Relaxed structures from a DFT study of interstitial O at the 1/2⟨111⟩ edge dislocation in Mo (Im-3m)

They can include metastable forms and reference structures, such as a clean host or a free molecule. Learned potentials proposed many of the starting structures, and made any amorphous part.

The defect in the dipole's cell (Mo609O), relaxed in PBEsol with the first 423 atoms held:
610
Lattice="39.4671 0 0 0.48 30.9928 -2.5555 0 0 7.6665" pbc="T T T"
Mo 0.737 15.525 -1.279
Mo 19.166 15.548 -1.276
Mo 3.352 15.666 -1.283
Mo 16.553 15.688 -1.271
Mo 5.978 15.79 -1.285
Mo 13.926 15.808 -1.269
Mo 8.623 15.868 -1.281
Mo 11.278 15.875 -1.274
Mo 0.596 20.058 -1.292
Mo 19.305 20.083 -1.265
Mo 3.249 20.169 -1.292
Mo 16.651 20.191 -1.264
Mo 5.921 20.255 -1.288
Mo 8.605 20.305 -1.281
Mo 11.294 20.31 -1.274
Mo 13.979 20.27 -1.267
Mo 3.116 24.606 -1.279
Mo 16.776 24.633 -1.279
Mo 5.853 24.684 -1.278
Mo 8.585 24.732 -1.278
Mo 11.314 24.739 -1.277
Mo 14.043 24.704 -1.277
Mo 2.982 28.958 -1.275
Mo 16.897 29.002 -1.282
Mo 5.782 29.067 -1.276
Mo 8.563 29.141 -1.276
Mo 14.105 29.103 -1.283
Mo 11.332 29.156 -1.281
Mo 7.921 9.15 -0.061
Mo 0.536 0.027 -0.001
Mo 17.433 0.123 -0.001
Mo 3.369 0.162 -0.002
Mo 6.193 0.287 -0.003
Mo 14.602 0.259 -0.001
Mo 8.998 0.365 -0.001
Mo 11.792 0.355 -0.001
Mo 34.255 4.121 -0.004
Mo 23.237 4.174 0.003
Mo 37.024 4.211 -0.005
Mo 0.342 4.321 -0.009
Mo 20.457 4.281 0.006
Mo 3.151 4.448 -0.015
Mo 17.654 4.41 0.012
Mo 6.005 4.602 -0.018
Mo 14.806 4.567 0.015
Mo 11.882 4.737 0
Mo 8.942 4.756 -0.001
Mo 26.061 8.509 -0.007
Mo 28.769 8.474 -0.003
Mo 31.477 8.481 0.001
Mo 34.185 8.527 0.005
Mo 23.36 8.578 -0.009
Mo 36.887 8.604 0.007
Mo 20.668 8.673 -0.008
Mo 39.581 8.703 0.005
Mo 2.783 8.817 0
Mo 17.996 8.785 -0.003
Mo 15.368 8.926 0.015
Mo 5.402 8.957 -0.021
Mo 10.372 9.237 0.008
Mo 28.786 12.909 -0.006
Mo 31.459 12.915 0.003
Mo 26.12 12.958 -0.013
Mo 34.122 12.977 0.009
Mo 23.472 13.054 -0.015
Mo 36.768 13.08 0.011
Mo 20.845 13.179 -0.012
Mo 39.395 13.207 0.009
Mo 2.541 13.349 0.006
Mo 18.233 13.32 -0.008
Mo 5.145 13.5 0.004
Mo 15.631 13.474 -0.004
Mo 7.76 13.626 0.002
Mo 13.021 13.609 -0.001
Mo 10.391 13.67 0
Mo 20.969 17.727 0.007
Mo 39.271 17.75 -0.011
Mo 2.426 17.883 -0.013
Mo 18.353 17.864 0.012
Mo 5.066 17.995 -0.012
Mo 15.719 17.981 0.014
Mo 7.724 18.072 -0.007
Mo 10.396 18.096 0.002
Mo 13.065 18.064 0.01
Mo 2.286 22.367 -0.008
Mo 15.813 22.448 0.007
Mo 18.508 22.36 0.006
Mo 4.986 22.452 -0.007
Mo 7.693 22.509 -0.004
Mo 10.401 22.529 0.001
Mo 13.109 22.507 0.004
Mo 2.124 26.756 0.004
Mo 18.688 26.756 -0.007
Mo 4.898 26.854 0.002
Mo 7.657 26.924 0.001
Mo 10.407 26.95 0
Mo 13.156 26.926 -0.003
Mo 15.914 26.857 -0.004
Mo 12.836 9.119 0.058
Mo 4.847 6.682 1.25
Mo 7.726 6.818 1.226
Mo 38.969 2.127 1.272
Mo 19.421 2.17 1.283
Mo 2.33 2.26 1.269
Mo 16.58 2.319 1.285
Mo 5.179 2.408 1.269
Mo 8.033 2.543 1.271
Mo 13.721 2.477 1.281
Mo 10.875 2.571 1.279
Mo 25.12 6.316 1.276
Mo 27.85 6.268 1.276
Mo 30.578 6.262 1.276
Mo 33.309 6.298 1.277
Mo 22.385 6.396 1.278
Mo 36.044 6.367 1.277
Mo 19.643 6.496 1.283
Mo 38.785 6.46 1.275
Mo 2.066 6.567 1.267
Mo 16.886 6.612 1.296
Mo 14.068 6.742 1.31
Mo 11.056 6.852 1.3
Mo 27.882 10.699 1.27
Mo 30.571 10.69 1.277
Mo 33.258 10.725 1.284
Mo 22.534 10.842 1.262
Mo 25.2 10.752 1.264
Mo 35.934 10.801 1.29
Mo 38.594 10.906 1.29
Mo 1.764 11.03 1.288
Mo 19.887 10.957 1.265
Mo 17.268 11.093 1.27
Mo 4.369 11.178 1.281
Mo 14.681 11.264 1.281
Mo 6.945 11.353 1.271
Mo 12.107 11.42 1.286
Mo 9.524 11.462 1.274
Mo 25.268 15.227 1.267
Mo 35.846 15.293 1.283
Mo 22.646 15.356 1.27
Mo 38.463 15.43 1.279
Mo 20.036 15.499 1.276
Mo 1.608 15.573 1.275
Mo 17.425 15.642 1.284
Mo 4.225 15.71 1.271
Mo 6.857 15.822 1.271
Mo 14.804 15.772 1.287
Mo 9.509 15.879 1.276
Mo 12.163 15.86 1.284
Mo 20.184 20.042 1.288
Mo 1.477 20.097 1.264
Mo 4.138 20.201 1.263
Mo 14.872 20.248 1.29
Mo 17.538 20.157 1.291
Mo 6.814 20.276 1.27
Mo 9.502 20.311 1.276
Mo 12.19 20.302 1.284
Mo 1.288 24.542 1.279
Mo 4.029 24.635 1.277
Mo 17.689 24.604 1.276
Mo 6.765 24.704 1.276
Mo 9.495 24.739 1.278
Mo 12.223 24.732 1.278
Mo 14.953 24.684 1.278
Mo 1.106 28.876 1.282
Mo 3.917 28.997 1.28
Mo 17.833 28.961 1.272
Mo 6.712 29.097 1.28
Mo 12.255 29.145 1.275
Mo 15.033 29.074 1.272
Mo 9.486 29.154 1.278
Mo 37.95 4.246 2.55
Mo 1.275 4.361 2.545
Mo 4.096 4.495 2.539
Mo 6.971 4.659 2.537
Mo 26.964 8.493 2.55
Mo 21.564 8.639 2.547
Mo 24.26 8.552 2.547
Mo 6.254 9.014 2.521
Mo 8.748 9.203 2.507
Mo 27.007 12.936 2.544
Mo 24.353 13.019 2.54
Mo 21.718 13.135 2.542
Mo 19.102 13.271 2.546
Mo 0.676 17.796 2.544
Mo 3.303 17.923 2.542
Mo 5.95 18.025 2.544
Mo 3.185 22.398 2.547
Mo 5.887 22.475 2.549
Mo 1.48 0.072 2.554
Mo 18.378 0.075 2.554
Mo 4.312 0.206 2.554
Mo 15.544 0.216 2.554
Mo 7.13 0.321 2.553
Mo 12.727 0.331 2.556
Mo 9.93 0.373 2.554
Mo 24.16 4.143 2.558
Mo 35.176 4.148 2.552
Mo 21.386 4.243 2.561
Mo 18.592 4.365 2.566
Mo 15.761 4.51 2.57
Mo 12.871 4.684 2.567
Mo 9.923 4.78 2.555
Mo 29.671 8.472 2.554
Mo 32.38 8.492 2.558
Mo 35.087 8.55 2.561
Mo 37.787 8.635 2.562
Mo 1.008 8.739 2.56
Mo 18.882 8.746 2.551
Mo 3.665 8.86 2.552
Mo 16.235 8.876 2.562
Mo 13.665 9.045 2.599
Mo 11.18 9.222 2.593
Mo 29.677 12.905 2.552
Mo 32.348 12.93 2.561
Mo 35.006 13.008 2.566
Mo 37.646 13.12 2.566
Mo 0.801 13.253 2.564
Mo 3.409 13.399 2.561
Mo 16.498 13.422 2.551
Mo 6.015 13.547 2.559
Mo 13.892 13.569 2.553
Mo 8.635 13.652 2.557
Mo 11.269 13.661 2.556
Mo 21.838 17.679 2.562
Mo 19.227 17.82 2.566
Mo 16.6 17.945 2.569
Mo 13.952 18.041 2.567
Mo 8.614 18.086 2.55
Mo 11.287 18.092 2.56
Mo 16.712 22.421 2.562
Mo 8.596 22.52 2.553
Mo 11.304 22.526 2.557
Mo 14.012 22.491 2.56
Mo 3.05 26.791 2.558
Mo 16.837 26.826 2.55
Mo 5.819 26.882 2.557
Mo 8.574 26.938 2.556
Mo 11.323 26.948 2.554
Mo 14.074 26.907 2.552
Mo 39.539 30.976 2.555
Mo 37.092 2.045 3.829
Mo 20.364 2.124 3.837
Mo 0.443 2.17 3.827
Mo 3.277 2.308 3.824
Mo 17.53 2.267 3.84
Mo 14.674 2.425 3.839
Mo 6.132 2.458 3.825
Mo 8.98 2.568 3.826
Mo 11.822 2.555 3.837
Mo 26.031 6.296 3.831
Mo 28.759 6.262 3.831
Mo 31.488 6.269 3.831
Mo 34.22 6.318 3.832
Mo 23.297 6.366 3.832
Mo 36.957 6.397 3.832
Mo 0.233 6.494 3.828
Mo 20.558 6.461 3.835
Mo 2.987 6.605 3.816
Mo 17.809 6.572 3.845
Mo 5.788 6.724 3.801
Mo 8.73 6.847 3.791
Mo 26.093 10.73 3.821
Mo 28.778 10.691 3.827
Mo 31.467 10.697 3.834
Mo 34.152 10.747 3.842
Mo 23.421 10.809 3.817
Mo 36.823 10.834 3.845
Mo 20.767 10.916 3.819
Mo 39.476 10.945 3.845
Mo 18.138 11.045 3.824
Mo 2.636 11.076 3.842
Mo 5.231 11.236 3.833
Mo 15.54 11.203 3.832
Mo 7.805 11.399 3.826
Mo 12.967 11.376 3.841
Mo 10.387 11.468 3.835
Mo 23.518 15.311 3.824
Mo 36.719 15.337 3.837
Mo 20.905 15.451 3.829
Mo 39.334 15.478 3.833
Mo 2.48 15.62 3.828
Mo 18.296 15.595 3.837
Mo 15.679 15.732 3.841
Mo 5.101 15.752 3.825
Mo 7.739 15.848 3.828
Mo 13.045 15.837 3.841
Mo 10.394 15.881 3.835
Mo 2.362 20.134 3.819
Mo 18.423 20.121 3.846
Mo 5.028 20.23 3.821
Mo 15.762 20.221 3.846
Mo 7.709 20.293 3.827
Mo 10.398 20.313 3.834
Mo 13.085 20.288 3.841
Mo 2.202 24.575 3.833
Mo 18.602 24.572 3.83
Mo 4.942 24.661 3.832
Mo 7.675 24.72 3.832
Mo 10.405 24.741 3.833
Mo 13.133 24.72 3.833
Mo 15.864 24.66 3.832
Mo 2.045 28.918 3.836
Mo 18.771 28.919 3.827
Mo 4.851 29.034 3.835
Mo 15.964 29.04 3.828
Mo 7.638 29.122 3.835
Mo 13.179 29.128 3.829
Mo 10.409 29.159 3.832
Mo 15.018 6.695 3.86
Mo 12.106 6.833 3.881
Mo 19.324 0.027 5.11
Mo 2.425 0.117 5.11
Mo 5.254 0.248 5.109
Mo 16.488 0.17 5.109
Mo 8.065 0.348 5.109
Mo 13.663 0.298 5.111
Mo 10.86 0.369 5.109
Mo 25.081 4.116 5.113
Mo 22.313 4.207 5.115
Mo 36.099 4.179 5.106
Mo 19.526 4.322 5.119
Mo 38.878 4.283 5.103
Mo 2.211 4.403 5.099
Mo 5.047 4.546 5.093
Mo 16.71 4.458 5.126
Mo 13.843 4.626 5.127
Mo 7.948 4.712 5.099
Mo 10.895 4.772 5.108
Mo 25.16 8.528 5.103
Mo 27.866 8.482 5.106
Mo 30.574 8.474 5.11
Mo 33.283 8.508 5.114
Mo 22.462 8.607 5.102
Mo 35.988 8.576 5.117
Mo 19.774 8.708 5.104
Mo 38.685 8.668 5.117
Mo 1.898 8.776 5.114
Mo 17.114 8.829 5.112
Mo 4.54 8.907 5.101
Mo 14.512 8.981 5.139
Mo 7.095 9.082 5.061
Mo 9.574 9.234 5.087
Mo 27.895 12.919 5.101
Mo 30.568 12.907 5.111
Mo 25.235 12.986 5.096
Mo 33.236 12.951 5.118
Mo 35.888 13.042 5.121
Mo 22.594 13.093 5.096
Mo 19.972 13.224 5.099
Mo 38.521 13.163 5.121
Mo 1.672 13.3 5.119
Mo 4.277 13.45 5.115
Mo 17.365 13.37 5.104
Mo 14.762 13.523 5.107
Mo 6.886 13.59 5.114
Mo 12.146 13.64 5.111
Mo 9.513 13.667 5.112
Mo 38.4 17.703 5.101
Mo 1.55 17.84 5.099
Mo 20.099 17.774 5.12
Mo 17.478 17.906 5.124
Mo 4.184 17.96 5.098
Mo 14.837 18.013 5.123
Mo 6.836 18.051 5.101
Mo 9.504 18.094 5.109
Mo 12.177 18.081 5.118
Mo 1.388 22.334 5.103
Mo 4.085 22.426 5.103
Mo 17.611 22.392 5.118
Mo 6.79 22.494 5.105
Mo 9.499 22.527 5.11
Mo 12.207 22.519 5.113
Mo 14.913 22.471 5.117
Mo 1.196 26.72 5.116
Mo 3.974 26.824 5.113
Mo 17.761 26.792 5.105
Mo 6.739 26.905 5.112
Mo 9.491 26.947 5.111
Mo 12.239 26.94 5.108
Mo 14.993 26.884 5.107
Mo 12.011 9.179 5.168
Mo 6.746 6.771 6.35
Mo 21.304 2.08 6.392
Mo 38.03 2.085 6.383
Mo 1.385 2.214 6.382
Mo 18.477 2.218 6.394
Mo 4.227 2.357 6.38
Mo 15.628 2.372 6.396
Mo 7.084 2.505 6.384
Mo 12.77 2.521 6.391
Mo 9.927 2.575 6.386
Mo 24.209 6.34 6.387
Mo 26.94 6.28 6.386
Mo 29.668 6.26 6.387
Mo 32.398 6.281 6.387
Mo 35.132 6.341 6.387
Mo 21.472 6.427 6.389
Mo 37.871 6.428 6.387
Mo 1.149 6.53 6.381
Mo 18.727 6.533 6.397
Mo 3.913 6.644 6.367
Mo 15.956 6.653 6.412
Mo 13.098 6.794 6.433
Mo 9.837 6.851 6.375
Mo 26.987 10.712 6.378
Mo 29.674 10.688 6.385
Mo 32.363 10.709 6.392
Mo 24.31 10.779 6.374
Mo 35.044 10.772 6.399
Mo 21.649 10.878 6.373
Mo 37.71 10.868 6.401
Mo 0.888 10.987 6.401
Mo 19.011 11 6.377
Mo 3.505 11.125 6.396
Mo 16.403 11.146 6.383
Mo 6.089 11.297 6.385
Mo 13.826 11.325 6.396
Mo 8.665 11.438 6.381
Mo 11.248 11.452 6.396
Mo 24.392 15.267 6.378
Mo 34.971 15.251 6.394
Mo 21.775 15.403 6.383
Mo 37.592 15.383 6.391
Mo 27.854 24.149 -1.375
Mo 29.693 19.528 -1.298
Mo 27.1 19.611 -1.299
Mo 32.272 19.606 -1.278
Mo 24.523 19.79 -1.284
Mo 34.851 19.757 -1.282
Mo 21.929 19.949 -1.272
Mo 37.443 19.922 -1.29
Mo 31.383 24.141 -1.276
Mo 24.999 24.303 -1.317
Mo 34.327 24.271 -1.265
Mo 22.243 24.428 -1.292
Mo 37.102 24.397 -1.262
Mo 0.381 24.508 -1.276
Mo 19.507 24.538 -1.282
Mo 28.246 28.442 -1.266
Mo 31.093 28.417 -1.251
Mo 33.954 28.546 -1.262
Mo 25.383 28.59 -1.284
Mo 22.531 28.743 -1.286
Mo 36.807 28.701 -1.265
Mo 39.637 28.835 -1.273
Mo 19.704 28.88 -1.285
Mo 28.892 21.724 -0.071
Mo 26.388 21.938 -0.057
Mo 26.001 4.092 0.002
Mo 28.751 4.053 0.002
Mo 31.499 4.063 -0.001
Mo 28.805 17.336 -0.006
Mo 26.18 17.429 -0.004
Mo 31.44 17.35 -0.004
Mo 34.059 17.454 -0.007
Mo 23.573 17.574 -0.001
Mo 36.666 17.599 -0.007
Mo 31.339 21.81 0.031
Mo 33.836 21.974 0.015
Mo 23.817 22.12 -0.01
Mo 36.424 22.136 -0.001
Mo 21.178 22.247 0
Mo 39.072 22.262 -0.008
Mo 30.195 26.148 0.013
Mo 27.134 26.338 -0.033
Mo 33.139 26.344 0.016
Mo 24.277 26.509 -0.023
Mo 35.999 26.512 0.019
Mo 21.465 26.644 -0.015
Mo 38.808 26.644 0.007
Mo 30.147 30.621 0.008
Mo 27.349 30.666 0.006
Mo 32.947 30.686 0.005
Mo 24.526 30.789 0.003
Mo 35.769 30.803 0.004
Mo 21.69 30.931 -0.001
Mo 38.599 30.934 0.001
Mo 28.507 23.913 1.148
Mo 25.895 24.252 1.233
Mo 30.586 1.845 1.281
Mo 25.043 1.927 1.282
Mo 27.823 1.853 1.284
Mo 33.363 1.906 1.28
Mo 22.241 2.042 1.281
Mo 36.16 2.01 1.277
Mo 27.91 15.139 1.269
Mo 30.565 15.122 1.275
Mo 33.215 15.179 1.281
Mo 30.556 19.531 1.27
Mo 27.964 19.574 1.259
Mo 25.385 19.734 1.267
Mo 33.134 19.652 1.278
Mo 35.711 19.819 1.268
Mo 22.798 19.901 1.281
Mo 38.314 19.969 1.264
Mo 32.556 24.138 1.305
Mo 35.249 24.315 1.298
Mo 23.146 24.388 1.258
Mo 38.022 24.435 1.287
Mo 20.423 24.503 1.271
Mo 29.203 28.435 1.284
Mo 26.342 28.528 1.28
Mo 32.065 28.464 1.288
Mo 34.912 28.604 1.292
Mo 23.478 28.696 1.269
Mo 37.753 28.748 1.286
Mo 20.646 28.835 1.27
O 29.814 25.181 1.996
Mo 29.683 17.332 2.548
Mo 34.928 17.501 2.547
Mo 37.534 17.65 2.547
Mo 29.722 21.747 2.535
Mo 27.222 21.861 2.503
Mo 24.684 22.064 2.535
Mo 37.303 22.183 2.549
Mo 0.498 22.297 2.548
Mo 25.219 26.463 2.542
Mo 22.399 26.599 2.539
Mo 19.609 26.721 2.547
Mo 26.918 4.073 2.558
Mo 29.667 4.05 2.556
Mo 32.417 4.079 2.553
Mo 27.053 17.39 2.552
Mo 32.316 17.374 2.551
Mo 24.44 17.522 2.552
Mo 32.171 21.856 2.596
Mo 34.692 22.032 2.57
Mo 22.063 22.21 2.556
Mo 19.398 22.324 2.561
Mo 28.103 26.252 2.567
Mo 31.346 26.33 2.626
Mo 34.106 26.419 2.59
Mo 36.94 26.557 2.569
Mo 39.737 26.684 2.563
Mo 28.286 30.64 2.559
Mo 31.086 30.636 2.566
Mo 25.471 30.745 2.559
Mo 33.887 30.721 2.562
Mo 36.712 30.846 2.559
Mo 22.637 30.883 2.555
Mo 28.745 1.841 3.839
Mo 25.972 1.896 3.839
Mo 31.51 1.861 3.835
Mo 34.294 1.939 3.833
Mo 23.177 2.001 3.836
Mo 28.795 15.126 3.827
Mo 31.449 15.134 3.833
Mo 26.146 15.19 3.821
Mo 34.095 15.212 3.838
Mo 28.833 19.555 3.818
Mo 31.419 19.563 3.831
Mo 26.246 19.671 3.822
Mo 33.995 19.697 3.829
Mo 23.665 19.849 3.833
Mo 36.577 19.872 3.823
Mo 21.056 19.994 3.842
Mo 39.189 20.014 3.819
Mo 26.847 24.193 3.791
Mo 24.069 24.345 3.806
Mo 36.176 24.36 3.849
Mo 21.329 24.467 3.826
Mo 38.934 24.471 3.838
Mo 30.155 28.41 3.845
Mo 27.3 28.484 3.838
Mo 24.428 28.646 3.828
Mo 35.861 28.654 3.846
Mo 21.586 28.789 3.825
Mo 38.696 28.792 3.841
Mo 29.869 24.159 3.862
Mo 33.37 24.213 3.889
Mo 33.034 28.532 3.873
Mo 28.073 21.828 5.036
Mo 27.835 4.06 5.113
Mo 30.583 4.054 5.111
Mo 33.334 4.098 5.109
Mo 30.561 17.337 5.105
Mo 27.928 17.356 5.104
Mo 33.188 17.409 5.105
Mo 25.309 17.473 5.106
Mo 35.797 17.549 5.104
Mo 22.705 17.625 5.113
Mo 30.533 21.812 5.107
Mo 33.012 21.902 5.147
Mo 25.552 22.015 5.085
Mo 35.557 22.086 5.114
Mo 22.945 22.165 5.105
Mo 38.186 22.225 5.104
Mo 20.292 22.287 5.116
Mo 32.14 26.273 5.134
Mo 26.183 26.397 5.082
Mo 35.051 26.463 5.134
Mo 23.337 26.554 5.092
Mo 37.874 26.601 5.123
Mo 20.539 26.681 5.101
Mo 29.219 30.623 5.116
Mo 26.411 30.708 5.116
Mo 32.012 30.656 5.12
Mo 23.582 30.838 5.112
Mo 34.833 30.768 5.122
Mo 37.654 30.889 5.113
Mo 20.746 30.977 5.11
Mo 29.161 26.252 5.193
Mo 29.664 1.84 6.392
Mo 26.898 1.871 6.396
Mo 32.437 1.88 6.392
Mo 24.11 1.963 6.391
Mo 35.224 1.972 6.388
Mo 29.68 15.119 6.384
Mo 27.026 15.162 6.377
Mo 32.332 15.155 6.39

The defect in the perfect supercell (Mo216O), relaxed in PBEsol with the first 30 atoms held:
217
Lattice="21.6841 0 0 10.8421 19.9182 3.8332 0 0 7.6665" pbc="T T T"
Mo 12.649 2.213 1.278
Mo 12.649 6.639 1.278
Mo 11.746 8.853 2.556
Mo 17.167 13.279 2.556
Mo 28.009 13.279 2.556
Mo 10.842 11.066 3.833
Mo 13.553 11.066 3.833
Mo 21.684 15.492 3.833
Mo 24.395 15.492 3.833
Mo 12.649 0 5.111
Mo 12.649 4.426 5.111
Mo 12.649 8.853 5.111
Mo 7.228 13.279 5.111
Mo 18.07 13.279 5.111
Mo 23.491 17.705 5.111
Mo 11.746 11.066 6.389
Mo 14.456 11.066 6.389
Mo 22.588 15.492 6.389
Mo 25.298 15.492 6.389
Mo 13.553 8.853 7.667
Mo 8.132 13.279 7.667
Mo 18.974 13.279 7.667
Mo 24.395 17.705 7.667
Mo 9.939 11.066 8.944
Mo 12.649 11.066 8.944
Mo 15.36 11.066 8.944
Mo 20.781 15.492 8.944
Mo 23.491 15.492 8.944
Mo 26.202 15.492 8.944
Mo 22.588 17.705 10.222
Mo 5.416 0.007 0.001
Mo 8.127 0.003 0.001
Mo 10.841 -0.001 0.001
Mo 20.755 2.19 1.248
Mo 1.803 2.208 1.269
Mo 4.535 2.23 1.297
Mo 7.235 2.216 1.289
Mo 9.94 2.211 1.282
Mo 15.354 2.213 1.274
Mo 18.054 2.207 1.264
Mo 9.951 6.642 1.285
Mo 20.786 6.628 1.276
Mo 4.59 6.735 1.345
Mo 7.254 6.654 1.293
Mo 23.498 6.688 1.315
Mo 3.612 0 2.539
Mo 17.166 4.426 2.545
Mo 19.878 4.42 2.54
Mo 6.318 0.005 2.558
Mo 9.032 0 2.557
Mo 11.743 -0.001 2.556
Mo 14.45 -0.002 2.552
Mo 3.641 4.449 2.616
Mo 6.343 4.441 2.583
Mo 9.044 4.429 2.565
Mo 11.75 4.425 2.558
Mo 14.456 4.428 2.554
Mo 22.603 4.445 2.576
Mo 6.351 8.885 2.58
Mo 9.045 8.859 2.562
Mo 14.457 8.854 2.556
Mo 17.169 8.852 2.557
Mo 19.878 8.853 2.563
Mo 22.584 8.863 2.57
Mo 25.309 8.883 2.577
Mo 19.875 13.279 2.557
Mo 22.584 13.282 2.558
Mo 25.297 13.283 2.559
Mo 2.696 2.194 3.811
Mo 5.42 2.219 3.849
Mo 8.133 2.214 3.844
Mo 10.842 2.211 3.835
Mo 13.549 2.214 3.831
Mo 16.254 2.211 3.824
Mo 18.956 2.199 3.805
Mo 21.657 2.192 3.774
Mo 8.146 6.65 3.848
Mo 10.849 6.641 3.837
Mo 13.555 6.641 3.833
Mo 16.266 6.64 3.832
Mo 18.981 6.634 3.83
Mo 8.141 11.075 3.84
Mo 16.264 11.064 3.834
Mo 18.973 11.063 3.836
Mo 21.682 11.068 3.838
Mo 24.393 11.078 3.843
Mo 27.111 11.078 3.845
Mo 10.841 15.478 3.825
Mo 13.555 15.487 3.826
Mo 16.264 15.493 3.831
Mo 18.973 15.494 3.832
Mo 27.101 15.488 3.83
Mo 29.81 15.48 3.827
Mo 21.687 6.638 3.85
Mo 5.443 6.663 3.859
Mo 24.402 6.654 3.859
Mo 4.514 0.011 5.113
Mo 7.228 0.002 5.113
Mo 9.937 -0.001 5.113
Mo 7.245 4.433 5.126
Mo 9.944 4.427 5.115
Mo 15.358 4.429 5.106
Mo 18.064 4.424 5.1
Mo 20.764 4.41 5.093
Mo 23.496 4.432 5.12
Mo 4.545 4.451 5.14
Mo 18.071 8.85 5.114
Mo 20.782 8.848 5.118
Mo 7.242 8.867 5.122
Mo 9.947 8.857 5.117
Mo 15.361 8.851 5.111
Mo 23.493 8.869 5.124
Mo 26.212 8.877 5.121
Mo 9.941 13.274 5.108
Mo 12.653 13.277 5.109
Mo 15.362 13.278 5.108
Mo 20.778 13.28 5.114
Mo 23.488 13.281 5.113
Mo 26.2 13.284 5.114
Mo 9.929 17.681 5.101
Mo 12.648 17.689 5.098
Mo 15.358 17.71 5.104
Mo 18.069 17.708 5.108
Mo 20.78 17.706 5.111
Mo 26.193 17.701 5.106
Mo 28.898 17.691 5.1
Mo 22.368 1.954 6.233
Mo 3.623 2.219 6.394
Mo 6.32 2.212 6.397
Mo 9.042 2.213 6.394
Mo 11.743 2.213 6.391
Mo 14.453 2.211 6.385
Mo 17.147 2.213 6.379
Mo 19.821 2.187 6.364
Mo 9.049 6.646 6.396
Mo 11.752 6.639 6.39
Mo 14.457 6.641 6.388
Mo 17.171 6.637 6.388
Mo 19.883 6.634 6.387
Mo 3.647 6.695 6.402
Mo 6.352 6.663 6.41
Mo 22.6 6.662 6.403
Mo 6.331 11.078 6.395
Mo 9.04 11.07 6.392
Mo 17.167 11.064 6.39
Mo 19.876 11.065 6.391
Mo 22.585 11.071 6.396
Mo 25.3 11.08 6.397
Mo 9.03 15.479 6.377
Mo 11.748 15.48 6.379
Mo 14.458 15.489 6.384
Mo 17.167 15.495 6.386
Mo 19.876 15.494 6.388
Mo 28 15.483 6.383
Mo 11.739 19.905 6.362
Mo 27.994 19.908 6.375
Mo 30.698 19.895 6.363
O 1.821 3.312 7.021
Mo 10.832 17.675 7.646
Mo 29.79 17.673 7.642
Mo 13.547 0 7.666
Mo 8.151 4.427 7.677
Mo 10.845 4.428 7.671
Mo 13.556 4.426 7.665
Mo 16.257 4.427 7.662
Mo 18.98 4.428 7.659
Mo 21.675 4.422 7.66
Mo 5.475 4.452 7.691
Mo 18.976 8.848 7.671
Mo 5.439 8.88 7.678
Mo 8.145 8.864 7.677
Mo 10.848 8.855 7.669
Mo 16.264 8.852 7.667
Mo 21.682 8.861 7.676
Mo 24.405 8.88 7.684
Mo 10.843 13.275 7.663
Mo 13.557 13.276 7.664
Mo 16.266 13.279 7.666
Mo 21.681 13.281 7.668
Mo 24.393 13.283 7.67
Mo 27.105 13.282 7.669
Mo 13.556 17.695 7.653
Mo 16.263 17.704 7.659
Mo 18.971 17.706 7.665
Mo 21.684 17.704 7.666
Mo 27.095 17.699 7.661
Mo 2.926 4.688 7.825
Mo 15.361 6.641 8.942
Mo 18.071 6.638 8.942
Mo 7.233 11.075 8.949
Mo 18.07 11.064 8.945
Mo 20.778 11.068 8.949
Mo 9.936 15.48 8.932
Mo 12.652 15.48 8.936
Mo 15.363 15.49 8.94
Mo 18.071 15.493 8.944
Mo 28.908 15.483 8.94
Mo 31.551 19.823 8.877
Mo 12.642 19.871 8.909
Mo 26.189 19.915 8.938
Mo 28.887 19.903 8.929
Mo 23.488 11.078 8.952
Mo 26.205 11.079 8.956
Mo 9.036 13.276 10.22
Mo 11.748 13.275 10.219
Mo 14.46 13.277 10.22
Mo 11.736 17.678 10.205
Mo 14.458 17.697 10.213
Mo 17.165 17.71 10.217
Mo 19.877 17.706 10.221
Mo 25.293 17.702 10.22
Mo 27.995 17.694 10.212
Mo 30.701 17.678 10.211
Mo 13.54 19.896 11.486
Mo 27.092 19.912 11.493
Mo 29.788 19.895 11.478
Mo 32.492 19.862 11.486
